Relaxed structures from a DFT study of interstitial H in amorphous Ga-Zn oxide (Ga:Zn = 5:1)

They can include metastable forms and reference structures, such as a clean host or a free molecule. Learned potentials proposed many of the starting structures, and made any amorphous part.

A periodic cell (Ga60HO102Zn12, charge +1), relaxed in HSE06:
175
Lattice="12.8936 0 0 0 12.8936 0 0 0 12.8936" pbc="T T T"
O 9.37 1.051 0.098
O 11.975 2.527 0.106
Ga 7.516 1.15 0.203
O 2.109 2.93 0.194
O 0.498 5.022 0.233
Zn 7.147 7.543 0.228
O 3.85 11.606 0.172
O 1.15 0.016 0.423
O 0.143 7.596 0.467
O 3.584 5.564 0.62
O 3.367 8.702 0.603
Ga 12.252 9.407 0.633
Ga 5.338 4.981 0.679
Zn 10.119 12.264 0.694
Ga 2.133 4.568 1.024
O 11.583 11.138 1.013
O 7.779 9.264 1.095
Zn 2.364 1.31 1.335
O 11.078 5.864 1.301
O 10.628 8.425 1.263
O 8.616 3.989 1.352
O 6.048 6.573 1.392
Ga 5.041 12.203 1.411
O 0.849 10.157 1.58
O 5.643 3.612 1.751
Ga 0.222 11.951 1.765
Ga 12.19 2.252 1.896
Ga 12.793 6.419 1.899
O 7.426 1.319 2.047
Ga 2.428 9.338 2
O 11.614 0.513 2.266
O 3.987 0.574 2.304
Ga 7.284 3.174 2.331
Ga 9.996 4.752 2.26
O 8.959 11.708 2.282
O 1.025 2.24 2.622
O 1.365 5.32 2.558
O 6.13 11.291 2.562
Ga 7.725 10.113 2.755
H 9.661 11.352 2.846
O 11.249 3.517 2.867
Ga 10.318 7.721 2.991
Ga 5.821 6.899 3.106
O 1.844 7.982 3.097
O 3.404 10.356 3.171
Ga 7.824 0.123 3.461
O 9.469 6.084 3.47
O 12.128 7.373 3.484
O 1.044 12.454 3.484
Ga 2.502 6.352 3.552
O 6.284 8.628 3.7
O 9.248 9.124 3.701
O 4.255 6.051 3.767
Zn 5.094 10.225 3.948
Ga 11.015 0.401 3.998
Ga 4.549 0.701 4.033
O 7.583 3.529 4.105
O 9.316 1.103 4.219
Ga 0.965 1.26 4.185
Zn 2.213 11.146 4.437
O 7.842 11.335 4.409
O 6.368 0.778 4.476
O 6.596 6.193 4.614
Ga 0.609 8.09 4.616
O 4.467 2.438 4.673
Zn 11.893 3.518 4.659
O 0.647 9.943 4.791
O 12.158 1.55 4.913
Zn 8.343 5.273 4.923
Ga 6.325 2.616 5.149
O 1.646 6.573 5.149
O 11.026 11.853 5.094
O 3.744 12.385 5.202
Ga 4.85 5.499 5.494
Ga 6.545 7.967 5.526
Ga 9.28 9.32 5.543
O 1.852 1.906 5.702
Ga 9.27 2.264 5.675
O 10.196 3.852 5.741
Ga 12.139 10.557 5.736
O 5.954 9.977 5.928
O 12.772 4.433 6.095
O 3.147 4.62 6.121
O 11.016 9.098 6.08
Ga 7.22 11.429 6.1
Ga 3.518 2.824 6.209
O 8.239 7.927 6.187
O 5.609 4.022 6.337
O 5.091 7.119 6.419
O 7.624 2.444 6.47
Ga 1.458 5.331 6.462
O 3.107 9.651 6.523
O 0.461 8.045 6.697
O 8.738 10.593 6.812
O 8.067 5.33 6.923
Ga 3.754 12.752 7.02
Zn 11.172 12.883 6.968
O 9.714 1.168 7.134
Ga 11.209 4.734 7.055
O 10.692 6.505 7.168
Ga 4.701 9.894 7.326
O 6.912 12.771 7.285
Ga 1.187 1.447 7.377
O 12.334 11.336 7.395
O 4.039 1.612 7.509
Ga 11.706 8.03 7.482
Ga 1.989 8.646 7.511
O 1.972 12.647 7.588
Ga 6.843 4.25 7.745
Ga 8.9 6.732 7.768
O 12.402 1.165 8.035
Ga 8.058 1.295 7.963
O 4.702 11.578 8.057
O 1.115 5.404 8.255
Ga 4.78 7.016 8.255
O 2.947 7.258 8.311
O 1.817 2.724 8.533
Ga 0.879 11.489 8.514
O 5.409 8.708 8.578
Ga 8.665 10.034 8.555
O 11.498 4.248 8.825
O 5.75 5.53 8.82
O 8.909 8.273 8.815
O 7.287 2.847 8.896
O 1.482 9.805 8.905
Ga 6.318 12.182 8.997
Ga 0.455 3.852 9.206
O 11.916 8.497 9.186
O 7.114 10.564 9.341
Zn 3.415 1.879 9.541
O 9 5.803 9.488
O 8.107 0.278 9.557
Ga 2.087 6.186 9.647
O 10.038 10.823 9.586
Ga 12.345 0.925 9.86
O 5.559 0.594 10.05
Ga 10.46 4.996 10.221
O 0.514 12.337 10.159
O 4.751 3.117 10.263
Ga 5.852 9.371 10.311
Ga 6.373 2.227 10.381
Ga 10.964 9.395 10.403
O 0.02 2.505 10.546
Ga 5.064 4.888 10.467
Ga 9.394 12.329 10.517
O 3.583 5.879 10.632
Zn 8.532 7.334 10.599
Ga 0.998 9.262 10.631
O 10.738 0.731 10.713
O 0.93 4.856 10.72
O 1.362 7.466 10.839
O 5.014 10.914 10.892
O 3.08 0.503 11.018
O 4.488 8.459 11.215
O 9.819 3.717 11.362
O 11.305 6.276 11.357
O 7.223 8.668 11.4
O 2.103 10.47 11.482
Ga 4.717 12.612 11.527
O 9.821 8.65 11.638
O 12.361 9.667 11.59
Ga 1.747 12.282 11.678
Ga 0.2 6.371 11.845
O 7.253 2.534 11.934
O 6.162 5.147 11.919
Ga 10.439 2.137 11.989
Ga 0.561 3.364 12.099
Ga 3.783 9.943 12.133
O 8.91 11.488 12.086
Zn 8.129 4.404 12.303
Zn 3.59 7.124 12.269
Ga 8.467 9.764 12.36
O 8.643 6.404 12.489
O 6.021 0.092 12.878
Ga 10.348 7.046 12.852

A periodic cell (Ga60HO102Zn12, charge -1), relaxed in r2SCAN:
175
Lattice="12.8936 0 0 0 12.8936 0 0 0 12.8936" pbc="T T T"
O 5.957 0.178 0.044
O 0.499 4.928 0.139
O 11.905 2.515 0.242
O 2.113 2.861 0.216
O 3.556 5.583 0.2
O 3.753 11.72 0.205
Ga 7.458 1.215 0.305
Zn 7.248 7.666 0.345
O 1.085 0.051 0.438
O 9.298 1.162 0.386
O 0.244 7.521 0.427
Ga 5.342 5.166 0.535
O 3.378 8.77 0.612
Ga 12.277 9.368 0.605
Zn 10.094 12.292 0.797
Ga 2.203 4.571 0.868
O 11.562 11.088 0.958
O 7.941 9.39 1.114
O 10.728 8.343 1.246
O 11.099 5.785 1.301
O 8.556 4.029 1.371
O 5.97 6.731 1.354
Zn 2.278 1.309 1.457
Ga 4.867 12.42 1.45
O 0.853 10.123 1.563
O 5.55 3.887 1.743
Ga 12.85 6.318 1.822
Ga 0.186 11.907 1.777
Ga 12.144 2.158 2.011
Ga 2.459 9.375 2.047
O 7.132 1.489 2.127
O 8.776 11.935 2.237
O 11.613 0.405 2.279
Ga 10.003 4.673 2.275
O 3.86 0.755 2.398
Ga 7.148 3.34 2.356
O 1.494 5.31 2.424
O 0.964 2.217 2.727
Ga 8.488 10.185 2.713
O 11.203 3.438 2.94
O 5.794 11.901 2.944
Ga 10.463 7.564 2.98
Ga 5.776 6.829 3.125
O 1.954 7.98 3.139
O 3.44 10.405 3.18
Ga 7.823 0.203 3.307
O 12.249 7.224 3.444
O 9.513 6.002 3.486
O 1.09 12.364 3.498
Ga 2.54 6.309 3.554
O 9.553 8.989 3.673
O 4.265 5.895 3.757
O 6.026 8.508 3.812
Zn 5.2 10.237 3.902
Ga 10.954 0.204 4.009
Ga 4.766 0.383 4.029
O 9.339 1.113 4.146
O 7.58 3.49 4.129
Ga 0.982 1.14 4.247
O 7.935 10.757 4.449
O 6.616 6.124 4.619
Ga 0.645 8.053 4.593
Zn 2.28 11.06 4.569
O 4.697 2.164 4.698
Zn 11.913 3.341 4.713
O 0.628 9.906 4.732
O 6.688 0.463 4.794
O 10.838 11.507 4.792
O 12.135 1.362 4.931
Zn 8.379 5.247 4.922
O 1.637 6.494 5.121
Ga 6.436 2.506 5.236
O 3.772 12.341 5.301
Ga 4.912 5.456 5.525
Ga 9.183 9.577 5.476
Ga 9.338 2.212 5.639
Ga 6.505 7.972 5.559
O 1.914 1.899 5.696
Ga 12.091 10.548 5.659
O 10.238 3.807 5.757
O 5.893 10.108 5.95
O 3.19 4.527 6.042
Ga 7.165 11.609 5.972
Ga 3.655 2.744 6.137
O 12.799 4.322 6.081
O 8.222 8.049 6.157
O 10.893 9.209 6.212
O 5.636 3.943 6.353
Ga 1.498 5.22 6.406
O 7.736 2.508 6.532
O 5.092 7.058 6.487
O 3.032 9.814 6.493
O 0.397 8.077 6.601
O 8.14 5.326 6.875
O 8.66 10.795 6.876
O 9.706 1.072 7.049
Ga 11.251 4.715 7.059
O 10.68 6.479 7.102
Ga 3.807 12.761 7.102
O 12.5 11.512 7.187
Ga 4.666 9.931 7.328
Zn 11.21 0.041 7.388
Ga 1.27 1.563 7.418
Ga 11.652 8.027 7.425
Ga 1.894 8.755 7.417
O 6.84 12.846 7.354
O 4.119 1.632 7.544
Ga 6.947 4.219 7.721
Ga 8.883 6.774 7.711
O 2.037 12.767 7.715
Ga 8.101 1.26 7.985
O 12.472 1.499 8.056
O 2.834 7.367 8.128
O 1.059 5.422 8.155
O 4.668 11.566 8.2
Ga 4.698 6.978 8.373
Ga 8.617 10.039 8.521
Ga 0.887 11.588 8.52
O 1.938 2.835 8.578
O 5.335 8.712 8.59
O 5.99 5.532 8.747
O 8.82 8.262 8.809
O 7.362 2.832 8.935
O 11.523 4.27 8.854
O 1.39 9.859 8.873
Ga 6.357 12.185 9.034
H 11.023 12.665 9.062
Ga 0.505 3.879 9.239
O 11.937 8.327 9.167
O 7.093 10.55 9.398
Zn 3.448 1.935 9.547
O 9.015 5.821 9.49
Ga 2.079 6.269 9.484
O 8.205 0.243 9.567
O 10.008 10.651 9.63
Ga 12.196 0.96 9.849
O 3.855 6.093 10.012
O 5.617 0.611 10.096
Ga 10.466 5.006 10.224
O 0.505 12.433 10.163
O 4.792 3.154 10.311
Ga 5.202 4.917 10.331
Ga 5.831 9.393 10.318
Ga 6.42 2.246 10.409
Ga 10.988 9.255 10.37
Ga 9.598 12.328 10.437
O 0.033 2.558 10.585
O 1.122 5.014 10.617
Zn 8.471 7.329 10.602
Ga 1.07 9.306 10.63
O 1.557 7.524 10.882
O 3.092 0.565 11.009
O 10.761 0.818 11.029
O 5.097 10.946 11.057
O 4.401 8.54 11.171
O 11.363 6.27 11.349
O 9.818 3.783 11.443
O 7.209 8.701 11.456
O 2.125 10.56 11.455
Ga 4.713 12.676 11.547
O 9.825 8.599 11.639
O 12.392 9.577 11.558
Ga 1.724 12.375 11.68
O 6.231 5.246 11.82
Ga 0.287 6.346 11.77
O 7.264 2.58 11.982
O 9.01 11.559 12.052
Ga 10.317 2.196 12.179
Ga 0.492 3.188 12.226
Zn 3.42 7.274 12.152
Ga 3.789 10.036 12.179
Zn 8.12 4.461 12.311
Ga 8.524 9.843 12.284
O 8.642 6.427 12.548
Ga 10.382 7.009 12.832

A periodic cell (Ga60HO102Zn12, charge -1), relaxed in HSE06:
175
Lattice="12.8936 0 0 0 12.8936 0 0 0 12.8936" pbc="T T T"
O 5.969 0.19 0.034
O 0.506 4.926 0.124
O 2.119 2.875 0.233
O 3.558 5.596 0.201
O 3.773 11.734 0.201
Ga 7.464 1.233 0.285
O 11.908 2.499 0.251
O 1.102 0.05 0.445
O 9.298 1.159 0.358
O 0.251 7.523 0.424
Zn 7.257 7.692 0.355
Ga 5.344 5.187 0.526
O 3.368 8.794 0.627
Ga 12.271 9.379 0.602
Zn 10.082 12.287 0.786
Ga 2.204 4.589 0.862
O 11.567 11.102 0.949
O 7.97 9.418 1.109
O 10.745 8.338 1.243
O 11.107 5.793 1.303
O 8.563 4.038 1.371
O 5.976 6.742 1.356
Ga 4.881 12.446 1.44
Zn 2.285 1.321 1.471
O 0.838 10.126 1.566
O 5.561 3.908 1.726
Ga 12.849 6.341 1.826
Ga 0.185 11.916 1.774
Ga 12.14 2.159 2.023
O 7.152 1.508 2.105
Ga 2.435 9.374 2.057
O 11.617 0.409 2.288
Ga 7.148 3.357 2.344
Ga 10.009 4.682 2.272
O 8.785 11.952 2.262
O 3.879 0.77 2.395
O 1.489 5.326 2.409
O 0.96 2.221 2.732
Ga 8.496 10.202 2.718
O 11.207 3.45 2.936
O 5.769 11.888 2.934
Ga 10.465 7.569 2.977
Ga 5.751 6.83 3.123
O 1.935 7.974 3.141
O 3.411 10.385 3.197
Ga 7.855 0.257 3.303
O 12.244 7.231 3.446
O 9.516 6.008 3.479
O 1.084 12.375 3.494
Ga 2.522 6.308 3.559
O 9.561 8.994 3.662
O 4.246 5.902 3.758
O 5.994 8.499 3.815
Zn 5.183 10.229 3.873
Ga 10.966 0.212 4.016
Ga 4.777 0.375 4.026
O 7.563 3.503 4.115
Ga 0.978 1.145 4.247
O 9.358 1.135 4.156
O 7.925 10.72 4.455
O 6.589 6.126 4.612
Ga 0.638 8.057 4.598
Zn 2.263 11.07 4.569
O 4.695 2.153 4.705
Zn 11.912 3.352 4.715
O 0.614 9.906 4.743
O 6.691 0.474 4.757
O 10.846 11.526 4.803
O 12.14 1.377 4.921
Zn 8.35 5.27 4.909
O 1.621 6.49 5.121
Ga 6.436 2.506 5.219
O 3.774 12.345 5.298
Ga 4.91 5.452 5.52
Ga 9.168 9.53 5.473
Ga 6.479 7.989 5.561
O 1.901 1.888 5.707
Ga 9.352 2.208 5.664
Ga 12.074 10.543 5.665
O 10.259 3.787 5.784
O 3.189 4.515 6.028
O 5.89 10.072 5.967
Ga 7.171 11.563 5.973
Ga 3.644 2.732 6.126
O 12.806 4.327 6.088
O 8.206 8.016 6.13
O 10.887 9.191 6.199
O 5.636 3.939 6.342
Ga 1.505 5.215 6.403
O 7.732 2.489 6.513
O 5.086 7.048 6.491
O 3.023 9.83 6.527
O 0.396 8.083 6.605
O 8.143 5.304 6.869
O 8.652 10.745 6.875
O 9.705 1.066 7.064
Ga 11.265 4.71 7.069
O 10.678 6.466 7.108
Ga 3.79 12.755 7.096
O 12.484 11.486 7.203
Ga 4.659 9.931 7.345
O 6.851 12.82 7.326
Zn 11.179 0.001 7.436
Ga 1.257 1.548 7.426
Ga 11.647 8.016 7.412
Ga 1.88 8.77 7.434
O 4.091 1.625 7.538
Ga 6.938 4.209 7.708
Ga 8.88 6.737 7.722
O 2.022 12.754 7.712
Ga 8.092 1.246 7.971
O 12.468 1.435 8.088
O 2.832 7.395 8.14
O 1.099 5.42 8.153
O 4.673 11.576 8.187
Ga 4.698 6.979 8.371
Ga 8.588 9.999 8.522
Ga 0.866 11.593 8.531
O 1.914 2.819 8.583
O 5.314 8.712 8.608
O 5.998 5.524 8.738
O 8.729 8.22 8.797
O 7.354 2.816 8.911
O 11.552 4.276 8.863
O 1.355 9.863 8.891
Ga 6.363 12.185 9.017
H 10.994 12.582 9.105
O 11.9 8.297 9.155
Ga 0.531 3.907 9.253
O 7.072 10.544 9.382
O 8.205 0.223 9.543
Zn 3.45 1.944 9.543
O 9.039 5.808 9.496
Ga 2.091 6.294 9.485
O 9.973 10.595 9.63
Ga 12.24 0.99 9.89
O 3.87 6.096 9.982
O 5.633 0.607 10.089
Ga 10.486 5.003 10.229
O 0.516 12.444 10.182
O 4.802 3.16 10.295
Ga 5.21 4.922 10.32
Ga 5.832 9.395 10.328
Ga 6.422 2.246 10.392
Ga 10.995 9.242 10.368
Ga 9.624 12.32 10.388
O 0.064 2.585 10.606
O 1.138 5.056 10.608
Zn 8.475 7.324 10.606
Ga 1.086 9.319 10.651
O 1.571 7.542 10.895
O 3.107 0.569 11.012
O 10.76 0.853 10.986
O 5.093 10.948 11.056
O 4.429 8.543 11.216
O 11.372 6.267 11.356
O 9.837 3.789 11.452
O 7.222 8.722 11.462
O 2.14 10.569 11.465
Ga 4.727 12.677 11.538
O 9.836 8.59 11.639
O 12.396 9.575 11.553
Ga 1.75 12.381 11.692
O 6.228 5.243 11.814
Ga 0.292 6.353 11.771
O 7.271 2.583 11.958
O 9.053 11.555 12.02
Ga 10.325 2.197 12.17
Zn 3.4 7.303 12.182
Ga 3.803 10.047 12.193
Ga 0.493 3.181 12.26
Zn 8.129 4.468 12.309
Ga 8.546 9.85 12.27
O 8.644 6.439 12.551
Ga 10.387 7.008 12.83

A periodic cell (Ga60HO102Zn12, charge -1), relaxed in r2SCAN:
175
Lattice="12.8936 0 0 0 12.8936 0 0 0 12.8936" pbc="T T T"
O 9.394 1.073 0.125
O 0.482 4.871 0.069
O 3.572 5.577 0.128
Ga 7.555 1.203 0.22
O 11.934 2.355 0.193
O 3.803 11.728 0.207
O 2.11 2.833 0.328
Zn 7.239 7.582 0.276
O 0.278 7.508 0.379
Ga 5.351 5.121 0.494
O 3.412 8.775 0.621
Ga 12.325 9.398 0.555
Ga 2.197 4.601 0.794
O 11.736 11.21 0.785
Zn 10.148 12.264 0.783
O 1.419 12.876 0.991
O 7.922 9.324 1.069
O 10.766 8.397 1.188
O 8.549 4.016 1.322
O 11.097 5.829 1.289
O 5.993 6.665 1.342
Ga 4.94 12.484 1.427
O 5.544 3.796 1.657
O 0.829 10.058 1.667
Zn 2.355 1.48 1.77
Ga 12.865 6.337 1.79
O 7.257 1.444 2.04
Ga 12.134 2.095 1.988
Ga 0.244 11.859 1.993
Ga 2.493 9.368 2.071
Ga 9.998 4.665 2.213
O 8.817 11.887 2.168
O 11.61 0.361 2.32
Ga 7.149 3.289 2.299
O 1.503 5.324 2.357
O 4.004 0.799 2.453
Ga 8.477 10.143 2.649
O 5.907 11.851 2.848
O 0.862 2.225 2.922
O 11.162 3.386 2.873
Ga 10.474 7.539 2.917
Ga 5.787 6.799 3.108
Ga 7.73 0.067 3.247
O 2.024 7.961 3.155
O 3.441 10.45 3.191
O 9.526 5.974 3.447
O 12.261 7.229 3.398
Ga 2.561 6.269 3.522
O 9.486 8.914 3.613
O 4.283 5.84 3.734
O 6.017 8.486 3.78
Zn 5.226 10.23 3.826
O 0.991 12.297 3.769
Ga 10.834 0.112 3.974
Ga 4.772 0.391 4.103
O 7.544 3.484 4.076
O 9.247 1.014 4.165
Ga 0.877 1.096 4.415
O 7.927 10.787 4.375
O 10.803 11.314 4.514
Zn 11.886 3.354 4.635
O 6.624 6.119 4.614
Ga 0.665 8.007 4.583
O 6.624 0.459 4.747
O 4.667 2.188 4.733
O 0.649 9.839 4.721
Zn 2.32 10.988 4.689
Zn 8.39 5.223 4.883
O 11.968 1.279 5.036
O 1.605 6.415 5.057
Ga 6.422 2.527 5.218
O 3.791 12.328 5.34
Ga 9.212 9.576 5.403
Ga 4.914 5.443 5.52
Ga 6.509 7.962 5.531
Ga 12.079 10.55 5.542
Ga 9.332 2.172 5.613
O 10.22 3.781 5.704
O 1.876 1.909 5.767
O 5.899 10.09 5.908
Ga 7.163 11.583 5.937
O 12.779 4.287 6.02
O 3.201 4.516 6.047
O 8.228 8.059 6.122
Ga 3.649 2.736 6.184
O 10.912 9.197 6.15
O 5.659 3.953 6.364
Ga 1.482 5.172 6.362
O 7.737 2.471 6.488
O 5.079 7.059 6.463
O 3.025 9.832 6.472
O 0.426 8.028 6.591
O 8.166 5.326 6.839
O 8.677 10.787 6.797
O 12.461 11.669 6.938
Zn 11.51 0.446 6.955
Ga 11.245 4.691 7.017
O 10.689 6.464 7.026
O 9.76 1.095 7.082
Ga 3.763 12.728 7.151
Ga 4.671 9.923 7.287
O 6.885 12.83 7.309
Ga 11.659 8.011 7.366
Ga 1.844 8.839 7.438
Ga 1.36 1.555 7.531
O 4.104 1.604 7.573
Ga 8.907 6.796 7.65
Ga 6.972 4.25 7.714
O 2.01 12.722 7.76
Ga 8.129 1.262 7.959
O 12.525 1.641 8.105
O 1.087 5.381 8.107
O 2.821 7.459 8.137
O 4.705 11.539 8.193
Ga 4.685 6.993 8.349
Ga 8.676 10.066 8.456
Ga 0.573 11.716 8.544
O 5.361 8.718 8.553
O 2.015 2.846 8.664
O 6.031 5.566 8.733
O 11.544 4.3 8.816
O 8.884 8.293 8.756
O 1.277 9.968 8.841
O 7.396 2.841 8.897
Ga 6.383 12.179 8.984
O 11.899 8.313 9.11
Ga 0.504 3.849 9.235
O 9.036 5.829 9.437
Ga 2.069 6.293 9.425
O 7.156 10.553 9.375
O 10.103 10.772 9.517
O 8.154 0.25 9.556
Zn 3.485 1.926 9.63
Ga 12.526 0.707 9.919
O 3.86 6.086 9.935
O 5.606 0.626 10.022
Ga 10.491 5.019 10.178
O 4.836 3.176 10.313
Ga 5.229 4.946 10.305
Ga 11.02 9.31 10.3
Ga 5.865 9.383 10.272
Ga 6.449 2.251 10.363
Zn 8.509 7.332 10.534
Ga 9.493 12.296 10.451
O 10.757 0.767 10.606
O 0.065 2.523 10.582
O 1.132 5.062 10.557
Ga 1.132 9.385 10.607
O 1.583 7.57 10.851
O 3.136 0.564 11.125
O 4.437 8.526 11.149
O 5.178 10.927 11.084
O 11.379 6.282 11.312
O 9.898 3.747 11.381
O 7.221 8.647 11.402
O 12.421 9.594 11.508
O 2.179 10.585 11.518
Ga 4.793 12.676 11.498
O 9.849 8.627 11.56
O 0.277 12.801 11.573
Ga 0.304 6.341 11.719
O 6.264 5.259 11.796
Ga 10.449 2.095 11.917
O 7.312 2.579 11.925
O 9.003 11.496 12.04
Zn 3.385 7.289 12.11
H 12.53 12.322 12.131
Ga 0.524 3.085 12.241
Ga 3.854 10.008 12.17
Ga 2.011 12.372 12.195
Zn 8.184 4.432 12.261
Ga 8.509 9.784 12.256
O 8.692 6.416 12.493
Ga 10.416 7.046 12.774
O 6.014 0.192 12.887

A periodic cell (Ga60HO102Zn12, charge -1), relaxed in HSE06:
175
Lattice="12.8936 0 0 0 12.8936 0 0 0 12.8936" pbc="T T T"
O 9.405 1.075 0.089
Ga 7.575 1.247 0.146
O 0.492 4.857 0.064
O 11.955 2.344 0.196
O 3.568 5.592 0.153
O 3.854 11.758 0.198
O 2.122 2.838 0.333
Zn 7.257 7.612 0.32
O 0.293 7.504 0.386
Ga 5.351 5.154 0.501
Ga 12.323 9.41 0.564
O 3.399 8.813 0.666
Ga 2.196 4.603 0.798
O 11.746 11.225 0.767
Zn 10.145 12.273 0.781
O 1.442 12.85 0.977
O 7.964 9.357 1.097
O 10.787 8.394 1.187
O 8.571 4.038 1.309
O 11.112 5.837 1.295
O 6 6.683 1.372
Ga 5.035 12.515 1.388
O 5.557 3.812 1.634
O 0.799 10.058 1.701
Zn 2.361 1.458 1.752
Ga 12.865 6.36 1.802
O 7.286 1.481 1.95
Ga 12.138 2.104 1.995
Ga 0.242 11.873 1.989
Ga 2.462 9.386 2.101
Ga 10.01 4.676 2.218
O 11.619 0.37 2.317
Ga 7.164 3.311 2.265
O 1.503 5.348 2.346
O 8.931 11.925 2.284
O 4.037 0.762 2.432
O 6.139 11.717 2.597
Ga 8.481 10.193 2.685
O 0.874 2.206 2.912
O 11.176 3.401 2.872
Ga 10.479 7.553 2.914
Ga 5.764 6.81 3.137
Ga 7.671 0.115 3.186
O 2.04 7.98 3.199
O 3.447 10.48 3.175
O 9.533 5.99 3.44
O 12.264 7.261 3.395
Ga 2.543 6.274 3.536
Zn 5.287 10.223 3.509
O 9.489 8.924 3.604
O 4.261 5.854 3.763
O 5.977 8.497 3.801
O 1.006 12.303 3.754
Ga 10.759 0.096 3.926
O 7.514 3.546 4.04
O 9.196 1.029 4.141
Ga 4.621 0.572 4.151
Ga 0.839 1.088 4.411
O 7.899 10.732 4.437
O 6.46 0.663 4.519
O 10.815 11.324 4.526
O 6.59 6.156 4.643
Ga 0.661 8.019 4.599
O 4.53 2.341 4.725
Zn 11.864 3.332 4.658
Zn 2.344 10.994 4.695
O 0.675 9.846 4.763
Zn 8.352 5.279 4.875
O 11.933 1.263 5.002
O 1.548 6.391 5.04
Ga 6.363 2.572 5.136
O 3.765 12.373 5.343
Ga 9.248 9.462 5.417
Ga 4.894 5.466 5.546
Ga 12.084 10.556 5.54
Ga 9.285 2.18 5.582
Ga 6.476 8.018 5.579
O 10.213 3.757 5.717
O 1.828 1.905 5.777
O 12.763 4.283 6.041
O 3.177 4.565 6.126
O 8.24 7.984 6.104
O 10.969 9.133 6.094
O 5.973 9.913 6.092
Ga 7.224 11.333 6.056
Ga 3.58 2.782 6.236
O 7.67 2.421 6.421
O 5.648 3.97 6.35
Ga 1.446 5.197 6.386
O 5.069 7.061 6.505
O 3.03 9.847 6.523
O 0.449 8.012 6.607
O 8.181 5.285 6.848
O 8.78 10.666 6.843
Zn 11.482 0.438 6.926
O 9.732 1.093 7.032
Ga 11.228 4.665 7.029
O 12.435 11.653 6.955
O 10.69 6.441 7.059
Ga 3.741 12.729 7.159
O 6.903 12.733 7.209
Ga 11.677 7.981 7.361
Ga 4.652 9.885 7.371
Ga 1.316 1.54 7.531
Ga 1.842 8.845 7.463
O 4.082 1.607 7.566
Ga 6.954 4.23 7.692
Ga 8.905 6.75 7.675
O 1.994 12.721 7.769
Ga 8.104 1.226 7.882
O 12.49 1.613 8.104
O 1.071 5.401 8.131
O 2.814 7.472 8.169
O 4.71 11.548 8.177
Ga 4.678 6.97 8.374
Ga 8.695 10.012 8.52
Ga 0.555 11.71 8.548
O 1.987 2.842 8.641
O 5.311 8.691 8.647
O 6.037 5.537 8.739
O 7.385 2.795 8.832
O 11.549 4.288 8.826
O 8.827 8.238 8.778
O 1.26 9.965 8.865
Ga 6.397 12.158 8.943
O 11.868 8.316 9.099
Ga 0.505 3.861 9.245
Ga 2.073 6.298 9.442
O 7.142 10.527 9.351
O 8.165 0.196 9.468
O 9.045 5.802 9.463
Zn 3.469 1.943 9.615
O 10.101 10.749 9.559
Ga 12.518 0.703 9.918
O 3.864 6.063 9.923
O 5.635 0.609 9.98
Ga 10.51 5.015 10.186
Ga 6.448 2.243 10.31
O 4.843 3.168 10.295
Ga 5.236 4.937 10.312
Ga 11.049 9.307 10.325
Ga 5.876 9.37 10.321
Ga 9.488 12.3 10.443
O 10.751 0.767 10.599
O 0.08 2.519 10.584
O 1.137 5.067 10.566
Zn 8.519 7.319 10.563
Ga 1.161 9.388 10.631
O 1.598 7.572 10.875
O 3.148 0.562 11.1
O 5.171 10.927 11.068
O 11.39 6.287 11.319
O 4.49 8.518 11.262
O 9.937 3.754 11.398
O 7.249 8.67 11.436
O 12.448 9.585 11.521
O 2.207 10.585 11.536
Ga 4.803 12.679 11.458
O 9.871 8.636 11.576
O 0.291 12.793 11.567
Ga 0.311 6.335 11.734
O 7.352 2.6 11.839
O 6.257 5.263 11.803
Ga 10.477 2.099 11.911
O 8.994 11.509 12.038
H 12.555 12.328 12.144
Ga 0.536 3.079 12.243
Zn 8.202 4.446 12.248
Zn 3.357 7.325 12.181
Ga 3.879 10.028 12.209
Ga 2.031 12.376 12.177
Ga 8.54 9.791 12.277
O 8.7 6.438 12.508
O 6.025 0.26 12.815
Ga 10.43 7.046 12.78
